Relaxed crystal structures

LaMoBO6 (P21/c), relaxed in r2SCAN:
{"group": "P2_1/c", "cell": {"a": 10.304, "b": 4.169, "c": 23.809, "beta": 115.16}, "sites": [["La", "4e", 0.1687, 0.2155, 0.4848], ["La", "4e", 0.3321, 0.7469, 0.7648], ["Mo", "4e", 0.0346, 0.6961, 0.8397], ["Mo", "4e", 0.4663, 0.1713, 0.9097], ["B", "4e", 0.1928, 0.6651, 0.5954], ["B", "4e", 0.3054, 0.1656, 0.6539], ["O", "4e", 0.0333, 0.2217, 0.347], ["O", "4e", 0.0889, 0.7307, 0.0428], ["O", "4e", 0.1025, 0.7165, 0.4224], ["O", "4e", 0.1492, 0.215, 0.2082], ["O", "4e", 0.1506, 0.7191, 0.305], ["O", "4e", 0.2296, 0.1591, 0.1003], ["O", "4e", 0.2683, 0.6588, 0.149], ["O", "4e", 0.3498, 0.741, 0.0418], ["O", "4e", 0.3508, 0.2457, 0.4446], ["O", "4e", 0.3989, 0.2411, 0.3272], ["O", "4e", 0.4094, 0.2344, 0.207], ["O", "4e", 0.4684, 0.747, 0.4026]]}

La4Zn3O9 (C2/c), relaxed in r2SCAN:
{"group": "C2/c", "cell": {"a": 17.297, "b": 10.614, "c": 11.699, "beta": 93.88}, "sites": [["La", "8f", 0.0919, 0.2204, 0.3615], ["La", "8f", 0.7271, 0.2052, 0.3385], ["La", "8f", 0.0569, 0.118, 0.916], ["La", "8f", 0.4104, 0.0872, 0.922], ["Zn", "8f", 0.0796, 0.4913, 0.8293], ["Zn", "8f", 0.3966, 0.4962, 0.836], ["Zn", "8f", 0.7419, 0.4916, 0.8618], ["O", "4e", 0, 0.0169, 0.25], ["O", "8f", 0.3327, -0.0034, 0.262], ["O", "4e", 0, 0.3956, 0.25], ["O", "8f", 0.3441, 0.4075, 0.216], ["O", "8f", 0.0872, 0.3233, 0.885], ["O", "8f", 0.3954, 0.316, 0.8766], ["O", "8f", 0.7142, 0.3209, 0.8375], ["O", "8f", 0.0714, 0.0812, 0.5167], ["O", "8f", 0.4356, 0.0981, 0.5335], ["O", "8f", 0.7275, 0.1198, 0.529]]}
